Relaxed structures: Im-3m W(110) on Fm-3m CoSi2(110)

8 cells of W(110) on 3 of CoSi2(110), with [001] along [1-1-2]; the film is strained by +2.9% and +2.9% in the plane and −2.1% along its normal. The learned potential PET-MAD placed the film on the substrate, for up to three pairs of terminations. DFT then relaxed up to 6 Å on each side of the interface, with the rest of the substrate held and the rest of the film rigid, and the same atoms of each slab alone.

The interface (Co21Si42W48), relaxed in r2SCAN+rVV10:
111
Lattice="3.7533 5.3079 0 -7.5065 5.3079 0 0 0 38.4" pbc="T T F"
Co -0.004 0.003 7.114
Co -3.758 5.311 7.114
Co -0.005 5.311 7.114
Si -5.633 4.032 7.178
Si -1.88 4.032 7.178
Si 1.873 4.032 7.178
Si -5.633 6.587 7.183
Si -1.879 6.587 7.183
Si 1.874 6.587 7.183
Si 0 1.322 8.957
Co -1.877 2.657 8.984
Co 1.876 2.657 8.984
Si -3.753 3.993 8.957
Si 0 3.993 8.957
Si -3.753 6.63 8.957
Si 0 6.63 8.957
Co -1.877 7.964 8.984
Si -3.753 9.3 8.957
Co -0.002 0.001 10.825
Co -3.755 5.309 10.825
Co -0.002 5.309 10.825
Si -1.877 1.327 10.857
Si -5.63 3.986 10.859
Si -1.877 3.987 10.859
Si 1.876 3.987 10.859
Si -5.63 6.635 10.857
Si -1.877 6.635 10.857
Si 0 1.327 12.708
Co -1.877 2.654 12.708
Co 1.877 2.654 12.708
Si -3.753 3.981 12.708
Si 0 3.981 12.708
Si -3.753 6.635 12.708
Si 0 6.635 12.708
Co -1.877 7.962 12.708
Si -3.753 9.289 12.708
Si -1.868 1.339 14.594
Si -1.864 3.997 14.57
Si 1.893 3.976 14.591
Co -7.497 5.317 14.583
Co -3.767 5.286 14.591
Co 0.017 5.32 14.586
Si -5.62 6.632 14.592
Si -1.887 6.612 14.579
Si -1.886 9.255 14.609
Co -1.848 2.708 16.446
Si -3.794 3.934 16.44
Si 0.049 3.993 16.438
Si 0.023 1.326 16.468
Si -3.763 6.511 16.525
Si 0.025 6.61 16.493
Co -5.584 7.937 16.477
Co -1.922 7.867 16.488
Si -3.748 9.323 16.458
Si -1.893 1.506 18.287
Si -1.764 4.046 18.33
Si 1.959 3.971 18.32
Si -2.005 9.245 18.27
Co -0.02 0.055 18.373
Co -3.831 5.098 18.426
Co 0.148 5.249 18.373
Si -5.519 6.77 18.39
Si -1.896 6.69 18.454
W 0.384 3.151 20.445
W -2.47 3.064 20.517
W -6.205 5.718 20.533
W 2.2 5.748 20.483
W -4.316 8.429 20.465
W -0.631 5.791 20.569
W -3.351 5.868 20.591
W -1.493 8.39 20.557
W 1.277 4.392 22.643
W -0.57 1.751 22.655
W -4.316 4.44 22.715
W -1.53 4.403 22.687
W -5.267 7.069 22.678
W -2.449 7.095 22.745
W 0.365 7.059 22.711
W -3.404 9.724 22.676
W -2.449 3.081 24.865
W 0.365 3.088 24.855
W -6.211 5.744 24.864
W -3.389 5.747 24.882
W -0.566 5.733 24.87
W 2.249 5.745 24.859
W -4.339 8.402 24.865
W -1.507 8.407 24.875
W -0.576 1.758 27.052
W -4.33 4.412 27.052
W -1.514 4.412 27.052
W 1.3 4.412 27.052
W -5.268 7.066 27.052
W -2.453 7.066 27.052
W 0.362 7.066 27.052
W -3.391 9.72 27.052
W -2.452 3.085 29.241
W 0.363 3.085 29.241
W -6.205 5.739 29.241
W -3.39 5.739 29.241
W -0.575 5.739 29.241
W 2.24 5.739 29.241
W -4.328 8.393 29.241
W -1.513 8.393 29.241
W -0.575 1.76 31.334
W -4.329 4.414 31.334
W -1.514 4.414 31.334
W 1.301 4.414 31.334
W -5.267 7.068 31.334
W -2.452 7.068 31.334
W 0.363 7.068 31.334
W -3.39 9.722 31.334

The strained slab of Im-3m W(110) alone (W48), relaxed in r2SCAN+rVV10:
48
Lattice="3.7533 5.3079 0 -7.5065 5.3079 0 0 0 24" pbc="T T F"
W -2.435 3.075 6.625
W 0.38 3.075 6.625
W -6.188 5.729 6.625
W -3.373 5.729 6.625
W -0.558 5.729 6.625
W 2.257 5.729 6.625
W -4.311 8.383 6.625
W -1.496 8.383 6.625
W -0.558 1.748 8.717
W -4.312 4.402 8.717
W -1.497 4.402 8.717
W 1.318 4.402 8.717
W -5.25 7.056 8.717
W -2.435 7.056 8.717
W 0.38 7.056 8.717
W -3.373 9.71 8.717
W -2.435 3.075 10.914
W 0.38 3.075 10.914
W -6.188 5.729 10.914
W -3.373 5.729 10.914
W -0.559 5.729 10.914
W 2.256 5.729 10.914
W -4.312 8.383 10.914
W -1.497 8.383 10.914
W -0.559 1.748 13.095
W -4.312 4.402 13.095
W -1.497 4.402 13.095
W 1.318 4.402 13.095
W -5.25 7.056 13.095
W -2.435 7.056 13.095
W 0.38 7.056 13.095
W -3.374 9.71 13.095
W -2.434 3.076 15.284
W 0.381 3.076 15.284
W -6.187 5.729 15.284
W -3.372 5.73 15.284
W -0.557 5.73 15.284
W 2.257 5.73 15.284
W -4.311 8.384 15.284
W -1.496 8.383 15.284
W -0.558 1.75 17.377
W -4.311 4.404 17.377
W -1.496 4.404 17.377
W 1.319 4.404 17.377
W -5.249 7.058 17.377
W -2.434 7.058 17.377
W 0.381 7.058 17.377
W -3.373 9.712 17.377
